Relaxed structures from a DFT study of one Ti atom on free-standing monolayer 1H-WS2 with a vacancy of one W and three of its S neighbours (cut from the upper face)

They can include metastable forms and reference structures, such as a clean host or a free molecule. Learned potentials proposed many of the starting structures, and made any amorphous part.

A slab (S51TiW26, net moment 2 μB), relaxed in r2SCAN+rVV10:
78
Lattice="14.2655 8.2362 0 -14.2655 8.2362 0 0 0 17" pbc="T T F"
S 0.022 1.802 6.829
S -1.548 15.552 6.833
S -3.204 1.849 6.883
S -1.618 4.599 6.896
S 1.591 4.562 6.936
S 9.473 7.337 6.896
S -3.156 12.813 6.936
S -7.969 4.6 7.046
S -4.793 4.58 6.999
S 4.736 4.573 6.98
S 7.901 4.576 6.964
S -9.565 7.323 7.027
S -6.363 7.321 7.013
S -3.195 7.332 6.981
S -0.013 7.342 6.964
S 3.159 7.328 6.988
S 6.318 7.337 6.981
S -11.137 10.022 6.98
S -7.948 10.066 6.997
S -4.768 10.072 6.988
S -1.593 10.084 6.981
S 1.574 10.085 6.997
S 4.743 10.086 7.013
S 7.903 10.096 6.999
S 0.017 12.87 6.98
S 3.14 12.857 7.027
W -1.551 2.733 8.389
W 11.122 8.213 8.39
Ti -0.324 0.188 8.452
W -4.737 2.735 8.537
W 1.505 2.742 8.468
W 4.72 2.753 8.546
W -3.178 5.484 8.528
W -0.023 5.47 8.486
W 3.146 5.483 8.538
W 6.326 5.5 8.535
W 9.516 5.521 8.486
W -1.6 8.243 8.535
W 1.567 8.24 8.546
W 7.927 8.246 8.528
W -6.353 10.995 8.546
W -3.175 11.006 8.538
W -0.024 11.007 8.547
W -1.623 13.797 8.47
W -9.564 5.521 8.608
W -6.353 5.498 8.585
W -7.945 8.245 8.57
W -4.766 8.246 8.559
W 4.741 8.24 8.559
W -11.088 8.263 8.612
W 3.153 10.994 8.57
W 6.328 10.989 8.585
W 1.565 13.707 8.613
S -12.907 7.451 9.766
S -2.992 1.727 10.008
S -1.561 4.486 10.034
S 9.599 7.344 10.035
S 3.057 1.88 10.099
S 1.507 4.528 10.062
S -4.733 4.554 10.115
S 4.738 4.583 10.105
S 7.939 4.61 10.08
S -6.346 7.338 10.136
S -3.169 7.31 10.104
S -0.023 7.291 10.08
S 3.143 7.309 10.11
S 6.351 7.325 10.104
S -7.948 10.095 10.113
S -4.759 10.095 10.11
S -1.6 10.077 10.105
S 1.549 10.071 10.114
S 4.738 10.062 10.136
S 7.955 10.057 10.115
S -3.168 12.903 10.063
S -0.1 12.884 10.099
S -7.945 4.587 10.152
S -9.539 7.379 10.171
S 3.105 12.807 10.17

A slab (S51TiW26), relaxed in r2SCAN+rVV10:
78
Lattice="14.2655 8.2362 0 -14.2655 8.2362 0 0 0 17" pbc="T T F"
Ti 11.202 8.121 6.153
S -3.125 1.808 7.615
S -1.577 4.607 7.619
S 1.636 4.585 7.648
S 9.481 7.321 7.633
S -6.366 12.786 7.65
S -3.16 12.771 7.596
S -1.419 15.546 7.622
S -7.93 4.592 7.732
S -4.748 4.577 7.701
S 4.758 4.575 7.688
S -9.551 7.304 7.703
S -6.342 7.31 7.703
S -3.163 7.328 7.685
S 0.023 7.345 7.68
S 3.19 7.344 7.697
S 6.339 7.339 7.689
S -11.096 10.009 7.663
S -4.752 10.048 7.677
S -7.935 10.054 7.685
S -1.554 10.078 7.677
S 1.609 10.09 7.695
S 4.772 10.092 7.712
S 7.938 10.092 7.695
S 0.069 12.865 7.668
S 3.173 12.864 7.71
S 0.082 1.557 8.056
W -1.516 2.779 9.105
W 11.153 8.139 9.121
W -1.647 13.744 9.122
W -4.704 2.722 9.228
W 4.747 2.742 9.246
W 1.615 2.791 9.185
W -3.142 5.49 9.244
W 0.023 5.487 9.216
W 6.352 5.495 9.235
W -1.573 8.248 9.24
W 7.949 8.252 9.236
W -6.338 10.974 9.233
W -3.16 10.991 9.221
W 0.015 11.014 9.238
W -4.739 13.704 9.169
W -9.53 5.511 9.288
W -6.324 5.489 9.276
W 3.183 5.508 9.256
W -7.932 8.233 9.254
W -4.747 8.234 9.255
W -11.116 8.251 9.266
W 1.602 8.257 9.255
W 4.772 8.252 9.266
W 3.181 11.005 9.266
W 6.364 10.989 9.278
W 1.608 13.77 9.287
S 1.164 15.796 10.216
S 9.62 7.286 10.744
S 11.314 9.932 10.701
S 3.09 1.847 10.814
S -4.704 4.544 10.811
S -1.528 4.518 10.764
S -7.917 4.587 10.843
S 1.568 4.569 10.797
S 4.771 4.577 10.808
S -6.335 7.328 10.827
S -3.148 7.318 10.81
S 0.01 7.315 10.793
S 3.181 7.334 10.825
S 6.38 7.323 10.809
S -9.56 7.376 10.83
S -7.927 10.074 10.804
S -4.739 10.083 10.8
S -1.571 10.092 10.796
S 1.58 10.095 10.817
S 4.77 10.08 10.836
S 7.993 10.061 10.817
S -6.31 12.819 10.773
S 3.119 12.839 10.847
S -3.157 12.876 10.756
S -0.09 12.932 10.756

A slab (S51TiW26), relaxed in r2SCAN+rVV10:
78
Lattice="14.2655 8.2362 0 -14.2655 8.2362 0 0 0 17" pbc="T T F"
Ti -1.451 0.838 6.429
S -3.314 1.913 7.103
S -1.587 4.684 7.239
S 9.415 7.268 7.239
S 0.201 1.865 7.33
S 1.67 4.637 7.322
S -3.182 12.707 7.322
S -1.517 15.365 7.329
S -4.792 4.604 7.398
S 4.768 4.572 7.413
S -9.565 7.316 7.442
S -6.362 7.31 7.442
S -3.185 7.332 7.408
S 3.197 7.349 7.421
S 6.323 7.328 7.408
S 0.023 7.376 7.38
S -11.041 10.029 7.369
S -7.921 10.041 7.427
S -4.766 10.028 7.421
S -1.576 10.056 7.413
S 1.608 10.075 7.427
S 4.753 10.09 7.442
S 7.882 10.083 7.398
S -6.377 12.764 7.38
S 0.059 12.783 7.369
S 3.147 12.861 7.442
S -7.959 4.595 7.465
W 11.069 8.128 8.65
W -1.504 2.822 8.65
W 1.634 2.82 8.846
W -1.626 13.648 8.845
W -4.738 2.734 8.902
W -3.145 5.466 8.925
W 0.019 5.495 8.87
W 7.959 8.226 8.925
W -4.75 13.708 8.869
W -9.557 5.517 9.018
W -6.343 5.487 9.005
W 3.184 5.508 8.967
W 6.348 5.489 8.964
W -7.942 8.229 9
W -4.762 8.216 8.996
W -1.58 8.229 8.964
W 1.601 8.245 8.98
W -11.144 8.268 8.988
W 4.768 8.252 8.996
W -9.505 10.977 8.973
W -6.34 10.963 8.98
W -3.178 10.96 8.967
W 0.006 10.979 8.973
W 3.168 11 9
W 6.342 10.985 9.005
W 1.532 13.752 8.987
S -13.183 7.611 9.801
S -2.92 1.685 10.206
S -1.498 4.447 10.399
S 9.665 7.309 10.399
S 3.064 1.863 10.503
S -4.699 4.515 10.509
S 1.538 4.551 10.479
S 4.765 4.576 10.536
S -3.148 7.27 10.525
S 0.005 7.28 10.499
S 6.395 7.326 10.525
S 8.005 10.048 10.509
S -1.581 10.057 10.536
S -6.302 12.827 10.499
S -3.173 12.865 10.479
S -0.082 12.887 10.503
S -7.939 4.583 10.571
S -6.348 7.31 10.571
S 3.179 7.32 10.55
S -9.595 7.38 10.56
S -7.933 10.069 10.553
S -4.75 10.059 10.55
S 1.578 10.071 10.552
S 4.76 10.078 10.571
S 3.076 12.856 10.56

A slab (S51TiW26), relaxed in r2SCAN+rVV10:
78
Lattice="14.2655 8.2362 0 -14.2655 8.2362 0 0 0 17" pbc="T T F"
S -1.56 15.509 6.812
S -1.603 4.573 6.945
S 9.504 7.336 6.934
S 11.085 10.066 6.925
S -3.15 12.788 6.944
S 0.056 1.753 6.996
S -4.774 4.569 7.034
S 1.622 4.561 6.967
S 4.757 4.569 7.013
S -6.362 7.312 7.043
S -3.182 7.314 7.016
S 0.006 7.321 7.002
S 3.181 7.33 7.02
S 6.34 7.337 7.012
S -11.1 10.012 7.009
S -7.933 10.057 7.023
S -4.758 10.054 7.013
S -1.577 10.066 7.004
S 1.592 10.079 7.021
S 4.753 10.094 7.044
S 7.922 10.09 7.029
S -6.348 12.804 6.99
S 0.038 12.853 6.995
S -7.959 4.598 7.07
S -9.58 7.322 7.061
S 3.134 12.878 7.057
W -1.557 2.722 8.443
W 11.17 8.194 8.423
Ti 14.088 8.161 8.427
W 1.588 2.751 8.508
W 0.003 5.451 8.53
W -4.726 13.741 8.508
W -1.603 13.777 8.465
W 4.748 2.744 8.579
W -9.559 5.52 8.634
W -6.345 5.49 8.613
W -3.16 5.471 8.571
W 3.169 5.487 8.573
W 6.349 5.498 8.565
W -11.138 8.248 8.629
W -7.949 8.239 8.6
W -4.759 8.234 8.588
W -1.585 8.231 8.565
W 1.587 8.237 8.575
W 4.761 8.245 8.589
W 7.951 8.242 8.56
W -6.337 10.985 8.571
W -3.162 10.99 8.557
W -0.006 10.999 8.566
W 3.155 11.007 8.599
W 6.34 10.99 8.612
W 9.543 10.959 8.572
W 1.551 13.774 8.621
S -12.886 7.441 10.035
S 11.272 9.951 10.048
S 3.101 1.857 10.138
S -4.726 4.546 10.148
S -1.546 4.482 10.08
S 1.554 4.533 10.105
S 4.764 4.581 10.134
S 7.963 4.602 10.105
S -3.158 7.305 10.135
S -0.003 7.284 10.112
S 3.167 7.317 10.141
S 6.372 7.324 10.133
S 9.631 7.328 10.059
S -7.928 10.085 10.145
S -4.744 10.084 10.134
S -1.584 10.071 10.126
S 1.563 10.075 10.141
S 7.964 10.052 10.146
S -3.139 12.886 10.077
S -0.073 12.884 10.109
S -7.94 4.586 10.178
S -6.345 7.331 10.163
S -9.561 7.373 10.188
S 4.745 10.073 10.162
S 3.095 12.838 10.187

A slab (S51TiW26), relaxed in r2SCAN+rVV10:
78
Lattice="14.2655 8.2362 0 -14.2655 8.2362 0 0 0 17" pbc="T T F"
S -1.606 4.507 6.812
S 1.599 4.499 6.814
S -3.177 7.313 6.837
S -0.003 7.305 6.822
S 3.168 7.311 6.839
S -4.771 4.565 6.856
S 4.758 4.554 6.86
S 7.957 4.593 6.888
S -9.592 7.312 6.923
S -6.363 7.323 6.866
S 6.344 7.322 6.859
S 9.561 7.317 6.895
S -11.123 9.969 6.891
S 11.105 9.995 6.862
S -7.931 10.066 6.874
S -4.748 10.087 6.865
S -1.576 10.108 6.852
S 1.576 10.109 6.854
S 4.735 10.094 6.867
S 7.915 10.073 6.867
S 6.298 12.833 6.895
S -3.11 12.894 6.92
S 3.103 12.915 6.941
S -0.003 1.593 6.965
S 0.01 13.024 6.951
W -1.576 2.704 8.371
W 1.559 2.694 8.379
W -0.002 5.435 8.366
W -6.346 5.493 8.429
W -3.163 5.47 8.4
W 3.155 5.467 8.401
W 6.337 5.493 8.425
W -7.938 8.241 8.443
W -4.753 8.236 8.412
W -1.584 8.234 8.387
W 1.576 8.234 8.388
W 4.744 8.238 8.411
W 7.927 8.238 8.427
W -9.524 10.969 8.434
W -6.337 10.986 8.435
W -3.16 11.001 8.429
W 0.002 11.023 8.428
W 3.151 11.003 8.441
W 6.329 10.987 8.436
W 9.514 10.977 8.421
W -9.539 5.51 8.492
W 9.542 5.515 8.47
W -11.131 8.197 8.535
W 11.088 8.238 8.492
W -1.58 13.764 8.557
W 1.583 13.814 8.577
Ti 0.152 16.357 8.573
S -1.552 4.517 9.94
S 1.544 4.513 9.943
S -0.004 7.282 9.93
S 3.114 1.845 10.005
S -3.122 1.855 9.992
S -7.916 4.574 10.011
S -4.745 4.575 9.977
S 4.74 4.577 9.979
S 7.921 4.583 9.998
S -6.33 7.326 9.988
S -3.153 7.308 9.957
S 3.146 7.307 9.957
S 6.326 7.327 9.981
S 9.504 7.362 10.033
S 12.718 7.409 10.004
S -7.931 10.075 9.996
S -4.744 10.062 9.984
S -1.571 10.055 9.966
S 1.565 10.053 9.971
S 4.739 10.06 9.988
S 7.928 10.072 9.987
S -9.501 7.352 10.056
S -3.16 12.799 10.055
S 0.004 12.805 10.075
S 3.159 12.8 10.066
S -12.653 7.368 10.188

A slab (S51TiW26), relaxed in r2SCAN+rVV10:
78
Lattice="14.2655 8.2362 0 -14.2655 8.2362 0 0 0 17" pbc="T T F"
S -0.001 1.857 6.801
S -3.188 1.849 6.956
S 3.186 1.849 6.955
S -1.606 4.593 6.978
S 1.603 4.592 6.978
S -12.691 7.333 6.957
S -9.477 7.335 6.985
S 9.474 7.335 6.986
S 12.689 7.333 6.958
S -3.176 12.777 6.989
S -0.001 12.784 6.961
S 3.174 12.777 6.988
S -4.76 4.568 7.067
S 4.758 4.568 7.066
S 7.912 4.567 7.062
S -6.332 7.319 7.078
S -3.173 7.325 7.073
S -0.001 7.343 7.051
S 3.171 7.325 7.073
S 6.33 7.319 7.078
S -7.93 10.072 7.072
S -4.76 10.058 7.078
S -1.579 10.067 7.069
S 1.577 10.067 7.069
S 4.758 10.058 7.078
S 7.928 10.072 7.073
S 6.352 12.803 7.062
Ti -0.001 0.141 8.346
W -1.513 2.711 8.449
W 1.511 2.71 8.449
W -11.115 8.224 8.467
W 11.112 8.224 8.467
W -1.59 13.751 8.467
W 1.588 13.751 8.466
W -4.718 2.728 8.611
W 4.716 2.728 8.61
W -9.54 5.509 8.573
W -6.338 5.485 8.634
W -3.159 5.471 8.611
W -0.001 5.462 8.557
W 3.157 5.471 8.611
W 6.336 5.485 8.634
W 9.538 5.509 8.574
W -7.94 8.233 8.621
W -4.753 8.233 8.646
W -1.582 8.236 8.631
W 1.58 8.236 8.631
W 4.75 8.233 8.646
W 7.938 8.233 8.622
W -6.344 10.981 8.636
W -3.164 10.994 8.622
W -0.001 11.017 8.613
W 3.162 10.994 8.621
W 6.342 10.981 8.636
S -2.972 1.728 10.077
S 2.97 1.727 10.077
S -1.529 4.464 10.102
S 1.527 4.463 10.102
S -9.611 7.335 10.12
S 9.608 7.335 10.121
S -3.111 12.894 10.12
S 3.109 12.894 10.119
S -0.001 13.014 10.091
S -4.729 4.549 10.185
S 4.727 4.548 10.184
S -7.961 4.596 10.173
S 7.959 4.596 10.173
S -6.357 7.318 10.197
S -3.155 7.296 10.194
S -0.001 7.275 10.167
S 3.153 7.296 10.194
S 6.354 7.317 10.198
S -7.963 10.062 10.186
S -4.747 10.08 10.199
S -1.573 10.092 10.186
S 1.571 10.092 10.186
S 4.744 10.08 10.199
S 7.96 10.063 10.187

A slab (S51TiW26), relaxed in r2SCAN+rVV10:
78
Lattice="14.2655 8.2362 0 -14.2655 8.2362 0 0 0 17" pbc="T T F"
S 0.055 1.768 6.894
S -1.602 4.569 6.884
S 1.621 4.558 6.897
S 0.005 7.321 6.939
S 9.506 7.336 6.884
S -11.108 9.998 6.95
S 11.088 10.069 6.87
S -6.34 12.805 6.939
S -3.139 12.787 6.897
S 0.051 12.854 6.949
S -1.507 15.536 6.89
S -4.776 4.564 6.974
S 4.758 4.563 6.951
S -9.598 7.316 7.007
S -6.37 7.309 6.986
S -3.184 7.31 6.956
S 3.18 7.328 6.958
S 6.341 7.335 6.956
S -7.936 10.051 6.965
S -4.758 10.051 6.957
S -1.575 10.067 6.95
S 1.591 10.08 6.964
S 4.749 10.095 6.985
S 7.923 10.087 6.974
S 6.304 12.831 7.012
S 3.129 12.887 7.007
W -1.547 2.715 8.379
W 1.573 2.739 8.433
W 11.14 8.215 8.379
W -1.587 13.738 8.432
Ti 0.028 16.451 8.394
W 0.006 5.448 8.464
W -3.161 5.467 8.509
W 3.169 5.481 8.507
W 6.347 5.494 8.506
W -7.957 8.237 8.545
W -4.762 8.227 8.529
W -1.586 8.226 8.505
W 1.586 8.233 8.514
W 4.758 8.243 8.529
W 7.949 8.237 8.509
W -9.522 10.973 8.518
W -6.339 10.979 8.514
W -3.164 10.984 8.507
W 0 10.993 8.518
W 3.152 11.005 8.545
W 9.545 10.96 8.516
W -4.718 13.74 8.464
W -6.348 5.486 8.555
W -11.178 8.223 8.572
W 6.338 10.988 8.555
W 1.553 13.802 8.571
W 4.708 13.752 8.582
S -1.542 4.477 10.014
S 1.553 4.52 10.035
S -0.003 7.277 10.05
S 9.616 7.329 10.013
S 11.274 9.961 9.999
S -3.14 12.864 10.035
S 3.091 1.843 10.068
S -4.726 4.547 10.089
S 4.759 4.574 10.071
S 7.96 4.597 10.05
S -6.351 7.326 10.105
S -3.159 7.298 10.076
S 3.165 7.309 10.078
S 6.364 7.32 10.076
S -9.573 7.368 10.13
S -7.935 10.08 10.086
S -4.749 10.074 10.078
S -1.584 10.061 10.07
S 1.567 10.065 10.086
S 4.743 10.07 10.104
S 7.963 10.053 10.089
S 3.096 12.839 10.13
S 6.327 12.817 10.123
S -0.052 12.872 10.067
S 1.4 15.662 10.092
